Relaxed structures: P63/mmc Ti2AlN(0001) on Pnma PtSi(011)

15 cells of Ti2AlN(0001) on 3 of PtSi(011), with [1-210] along [11-1]; the film is strained by +1.8% and −0.2% in the plane and −0.4% along its normal. The learned potential PET-MAD placed the film on the substrate, for up to three pairs of terminations. DFT then relaxed up to 6 Å on each side of the interface, with the rest of the substrate held and the rest of the film rigid, and the same atoms of each slab alone.

The interface (30 Al, 30 N, 48 Pt, 48 Si and 60 Ti atoms), relaxed in r2SCAN+rVV10:
216
Lattice="5.6106 6.9418 0 -11.2212 6.9418 0 0 0 38.4" pbc="T T F"
Si -0.97 3.049 7.218
Si -7.446 6.523 7.223
Si -1.835 6.523 7.223
Si 3.776 6.523 7.223
Si -6.581 9.991 7.218
Si -0.97 9.991 7.218
Pt -5.614 5.12 8.035
Pt -0.003 5.12 8.035
Pt -8.42 8.592 8.032
Pt -2.809 8.592 8.032
Pt 2.801 8.592 8.032
Pt -5.614 12.062 8.035
Pt -0.045 1.035 8.27
Pt -2.765 4.506 8.265
Pt 2.845 4.506 8.265
Pt -5.656 7.977 8.27
Pt -0.045 7.977 8.27
Pt -2.765 11.448 8.265
Si -4.596 3.086 8.996
Si 1.015 3.086 8.996
Si -9.436 6.558 9.001
Si -3.825 6.558 9.001
Si 1.786 6.558 9.001
Si -4.596 10.027 8.996
Si -1.773 1.318 10.148
Si -7.383 8.26 10.148
Si -1.773 8.26 10.148
Si -6.643 4.788 10.151
Si -1.032 4.788 10.151
Si -6.643 11.73 10.151
Pt -2.805 3.368 11.018
Pt -5.612 6.839 11.021
Pt -0.002 6.839 11.021
Pt -8.416 10.31 11.018
Pt -2.805 10.31 11.018
Pt -5.612 13.781 11.021
Pt 0.022 2.785 11.282
Pt -8.439 6.256 11.28
Pt -2.829 6.256 11.28
Pt 2.782 6.256 11.28
Pt -5.589 9.727 11.282
Pt 0.022 9.727 11.282
Si -4.616 4.842 12.156
Si 0.995 4.842 12.156
Si -9.411 8.313 12.156
Si -3.8 8.313 12.156
Si 1.81 8.313 12.156
Si -4.616 11.784 12.156
Si -1.81 3.123 13.202
Si -0.99 6.627 13.236
Si 4.603 6.587 13.201
Si -7.34 10.066 13.21
Si -1.755 10.053 13.228
Si -6.544 6.631 13.257
Pt 0.019 1.752 13.975
Pt 2.807 5.149 13.997
Pt -2.773 5.168 14.041
Pt -8.319 5.202 14.06
Pt -0.006 8.677 14.202
Pt -2.822 8.029 14.257
Pt -8.363 8.081 14.34
Pt 2.811 8.054 14.31
Pt -5.615 8.694 14.268
Pt -5.557 4.61 14.43
Pt 0.013 4.625 14.391
Pt -5.564 11.561 14.389
Si -10.112 6.686 15.07
Si 1.77 3.171 15.216
Si -3.719 10.12 15.16
Si -3.78 3.178 15.262
Si -4.622 6.667 15.327
Si 1.002 6.672 15.296
Si -0.986 1.485 16.171
Si 3.782 4.829 16.212
Si -1.797 4.915 16.31
Si -7.289 4.949 16.375
Si -0.893 8.4 16.482
Si -6.683 8.462 16.502
Pt -2.827 7.025 16.974
Pt 2.864 7.043 16.967
Pt -5.648 13.182 17.048
Pt -0.034 3.464 17.169
Pt -8.471 6.998 17.329
Pt -2.709 9.853 17.341
Pt -2.747 2.942 17.503
Pt -8.563 9.825 17.469
Pt -0.11 6.184 17.623
Pt -5.755 6.436 17.648
Pt -5.593 3.555 17.666
Pt -5.909 10.514 17.766
Si 0.735 1.363 18.04
Si 2.049 5.111 18.027
Si -4.569 8.562 18.048
Si -3.862 11.849 18.008
Si -3.725 5.099 18.087
Si 1.075 8.261 18.071
Ti -0.945 2.147 19.945
Ti 2.747 6.774 19.93
Ti -5.374 13.271 19.932
Ti 0.879 4.401 20.017
Ti -2.049 4.893 19.968
Ti -8.046 5.851 19.992
Ti -3.187 7.663 19.953
Ti -6.191 8.158 19.965
Ti -1.31 9.954 19.998
Ti -4.274 10.43 20.034
Ti -7.341 10.91 19.966
Ti -3.957 2.657 20.062
Ti -5.091 5.345 20.131
Ti -0.213 7.227 20.082
Ti -9.143 8.599 20.086
N 4.162 5.692 21.047
N 1.165 6.142 21.14
N -1.833 6.587 21.146
N -4.812 7.084 21.149
N 3.036 8.468 21.111
N -5.944 9.846 21.134
N 0.421 1.052 21.191
N 2.284 3.373 21.161
N -0.723 3.801 21.153
N -3.683 4.318 21.225
N -6.722 4.727 21.153
N -7.799 7.515 21.156
N 0.038 8.928 21.197
N -2.941 9.348 21.156
N -4.069 12.164 21.194
Ti 0.66 2.747 22.314
Ti -2.326 3.207 22.303
Ti 2.546 5.072 22.291
Ti -0.463 5.516 22.303
Ti -3.437 6.004 22.322
Ti -6.451 6.456 22.32
Ti -9.437 6.904 22.323
Ti 4.394 7.367 22.266
Ti 1.424 7.84 22.32
Ti -1.595 8.296 22.327
Ti -4.58 8.766 22.317
Ti -7.55 9.228 22.314
Ti -2.702 11.072 22.305
Ti -5.713 11.554 22.274
Ti -5.335 3.671 22.351
Al -0.962 2.146 24.538
Al -3.954 2.609 24.538
Al 0.909 4.46 24.538
Al -2.084 4.923 24.538
Al -5.076 5.385 24.538
Al -8.068 5.848 24.538
Al 2.779 6.774 24.538
Al -0.213 7.236 24.538
Al -3.206 7.699 24.538
Al -6.198 8.162 24.538
Al -9.19 8.625 24.538
Al -1.335 10.013 24.538
Al -4.328 10.476 24.538
Al -7.32 10.939 24.538
Al -5.45 13.253 24.538
Ti 0.66 2.758 26.738
Ti -2.333 3.221 26.738
Ti -5.325 3.684 26.738
Ti 2.53 5.072 26.738
Ti -0.462 5.535 26.738
Ti -3.455 5.998 26.738
Ti -6.447 6.46 26.738
Ti -9.439 6.923 26.738
Ti 4.4 7.386 26.738
Ti 1.408 7.849 26.738
Ti -1.584 8.312 26.738
Ti -4.577 8.774 26.738
Ti -7.569 9.237 26.738
Ti -2.706 11.088 26.738
Ti -5.699 11.551 26.738
N 0.411 1.06 27.888
N 2.282 3.374 27.888
N -0.711 3.836 27.888
N -3.703 4.299 27.888
N -6.695 4.762 27.888
N 4.152 5.688 27.888
N 1.16 6.15 27.888
N -1.833 6.613 27.888
N -4.825 7.076 27.888
N -7.817 7.539 27.888
N 3.03 8.464 27.888
N 0.037 8.927 27.888
N -2.955 9.39 27.888
N -5.947 9.853 27.888
N -4.077 12.167 27.888
Ti -0.959 2.136 29.053
Ti -3.951 2.599 29.053
Ti 0.912 4.45 29.053
Ti -2.081 4.913 29.053
Ti -5.073 5.376 29.053
Ti -8.066 5.838 29.053
Ti 2.782 6.764 29.053
Ti -0.211 7.227 29.053
Ti -3.203 7.689 29.053
Ti -6.195 8.152 29.053
Ti -9.188 8.615 29.053
Ti -1.333 10.004 29.053
Ti -4.325 10.466 29.053
Ti -7.317 10.929 29.053
Ti -5.447 13.243 29.053
Al 0.667 2.74 31.275
Al -2.325 3.203 31.275
Al -5.317 3.666 31.275
Al 2.538 5.054 31.275
Al -0.455 5.517 31.275
Al -3.447 5.98 31.275
Al -6.44 6.442 31.275
Al -9.432 6.905 31.275
Al 4.408 7.368 31.275
Al 1.415 7.831 31.275
Al -1.577 8.294 31.275
Al -4.569 8.756 31.275
Al -7.562 9.219 31.275
Al -2.699 11.07 31.275
Al -5.691 11.533 31.275

The strained slab of P63/mmc Ti2AlN(0001) alone (30 Al, 30 N and 60 Ti atoms), relaxed in r2SCAN+rVV10:
120
Lattice="5.6106 6.9418 0 -11.2212 6.9418 0 0 0 25.6" pbc="T T F"
Ti -0.957 2.114 7.177
Ti -3.95 2.577 7.177
Ti 0.913 4.428 7.177
Ti -2.08 4.891 7.177
Ti -5.072 5.354 7.177
Ti -8.064 5.817 7.177
Ti 2.783 6.742 7.177
Ti -0.209 7.205 7.177
Ti -3.201 7.668 7.177
Ti -6.194 8.13 7.177
Ti -9.187 8.593 7.177
Ti -1.332 9.981 7.177
Ti -4.324 10.445 7.177
Ti -7.316 10.907 7.177
Ti -5.446 13.221 7.177
N 0.415 1.036 8.296
N 2.285 3.35 8.296
N -0.708 3.813 8.296
N -3.7 4.276 8.296
N -6.692 4.739 8.296
N 4.155 5.664 8.296
N 1.163 6.127 8.296
N -1.83 6.59 8.296
N -4.822 7.052 8.296
N -7.814 7.515 8.296
N 3.033 8.441 8.296
N 0.041 8.903 8.296
N -2.952 9.366 8.296
N -5.944 9.829 8.296
N -4.074 12.143 8.296
Ti 0.663 2.734 9.452
Ti -2.329 3.197 9.452
Ti -5.321 3.659 9.452
Ti 2.534 5.048 9.452
Ti -0.459 5.511 9.452
Ti -3.451 5.973 9.452
Ti -6.443 6.436 9.452
Ti -9.435 6.899 9.452
Ti 4.404 7.362 9.452
Ti 1.412 7.824 9.452
Ti -1.581 8.287 9.452
Ti -4.573 8.75 9.452
Ti -7.565 9.213 9.452
Ti -2.703 11.064 9.452
Ti -5.695 11.527 9.452
Al -0.96 2.129 11.683
Al -3.952 2.592 11.683
Al 0.911 4.443 11.683
Al -2.082 4.906 11.683
Al -5.074 5.369 11.683
Al -8.066 5.832 11.683
Al 2.781 6.757 11.683
Al -0.211 7.22 11.683
Al -3.204 7.683 11.683
Al -6.196 8.146 11.683
Al -9.188 8.608 11.683
Al -1.334 9.997 11.683
Al -4.326 10.46 11.683
Al -7.318 10.922 11.683
Al -5.448 13.236 11.683
Ti 0.662 2.742 13.883
Ti -2.331 3.204 13.883
Ti -5.323 3.667 13.883
Ti 2.532 5.056 13.883
Ti -0.46 5.518 13.883
Ti -3.453 5.981 13.883
Ti -6.445 6.444 13.883
Ti -9.437 6.907 13.883
Ti 4.402 7.37 13.883
Ti 1.41 7.832 13.883
Ti -1.582 8.295 13.883
Ti -4.575 8.758 13.883
Ti -7.567 9.221 13.883
Ti -2.705 11.072 13.883
Ti -5.697 11.535 13.883
N 0.413 1.043 15.034
N 2.284 3.357 15.034
N -0.709 3.82 15.034
N -3.701 4.283 15.034
N -6.693 4.746 15.034
N 4.154 5.671 15.034
N 1.161 6.134 15.034
N -1.831 6.597 15.034
N -4.823 7.059 15.034
N -7.816 7.522 15.034
N 3.032 8.448 15.034
N 0.039 8.911 15.034
N -2.953 9.373 15.034
N -5.945 9.836 15.034
N -4.075 12.15 15.034
Ti -0.957 2.12 16.198
Ti -3.949 2.583 16.198
Ti 0.913 4.434 16.198
Ti -2.079 4.896 16.198
Ti -5.071 5.359 16.198
Ti -8.064 5.822 16.198
Ti 2.784 6.748 16.198
Ti -0.209 7.21 16.198
Ti -3.201 7.673 16.198
Ti -6.193 8.136 16.198
Ti -9.186 8.599 16.198
Ti -1.331 9.987 16.198
Ti -4.323 10.45 16.198
Ti -7.316 10.913 16.198
Ti -5.445 13.227 16.198
Al 0.669 2.724 18.42
Al -2.323 3.187 18.42
Al -5.316 3.649 18.42
Al 2.539 5.038 18.42
Al -0.453 5.5 18.42
Al -3.445 5.963 18.42
Al -6.438 6.426 18.42
Al -9.43 6.889 18.42
Al 4.41 7.352 18.42
Al 1.417 7.814 18.42
Al -1.575 8.277 18.42
Al -4.567 8.74 18.42
Al -7.56 9.203 18.42
Al -2.697 11.054 18.42
Al -5.689 11.517 18.42
